Relaxed structures: Pbca HfO2(010) on Pca21 ZrO2(100)

1 cell of HfO2(010) on 1 of ZrO2(100), with [100] along [010]; the film is strained by +0.5% and −2.5% in the plane and +1.0% along its normal. The learned potential PET-MAD placed the film on the substrate, for up to three pairs of terminations. DFT then relaxed up to 6 Å on each side of the interface, with the rest of the substrate held and the rest of the film rigid, and the same atoms of each slab alone.

The strained slab of Pbca HfO2(010) alone (16 Hf and 32 O atoms), relaxed in r2SCAN+rVV10:
48
Lattice="5.0641 0 0 0 5.0854 0 0 0 33.6" pbc="T T F"
O 0.219 3.79 7.128
O 2.751 4.831 7.128
Hf 1.091 0.176 8.112
Hf 3.623 3.359 8.112
O 4.835 1.671 8.963
O 2.303 1.864 8.963
O 2.232 4.3 9.548
O 4.764 4.32 9.548
Hf 3.526 0.712 10.406
Hf 0.994 2.823 10.406
O 1.649 1.128 11.36
O 4.181 2.407 11.36
O 1.625 3.659 12.177
O 4.157 4.961 12.177
Hf 0.98 0.319 13.12
Hf 3.511 3.216 13.12
O 2.282 1.713 14.053
O 4.812 1.821 14.054
O 4.793 4.26 14.514
O 2.261 4.362 14.513
Hf 3.563 0.672 15.447
Hf 1.031 2.863 15.446
O 0.385 1.121 16.391
O 2.919 2.416 16.389
O 0.386 3.662 17.209
O 2.918 4.958 17.21
Hf 1.031 0.32 18.153
Hf 3.562 3.215 18.151
O 4.792 1.714 19.086
O 2.261 1.821 19.085
O 2.28 4.256 19.546
O 4.813 4.364 19.545
Hf 3.51 0.671 20.479
Hf 0.977 2.863 20.479
O 1.633 1.119 21.43
O 4.165 2.416 21.431
O 1.655 3.672 22.242
O 4.188 4.948 22.24
Hf 0.995 0.276 23.196
Hf 3.526 3.258 23.196
O 2.233 1.76 24.057
O 4.765 1.775 24.058
O 4.836 4.216 24.651
O 2.305 4.404 24.651
Hf 3.628 0.816 25.485
Hf 1.096 2.719 25.486
O 0.194 1.278 26.503
O 2.727 2.26 26.5
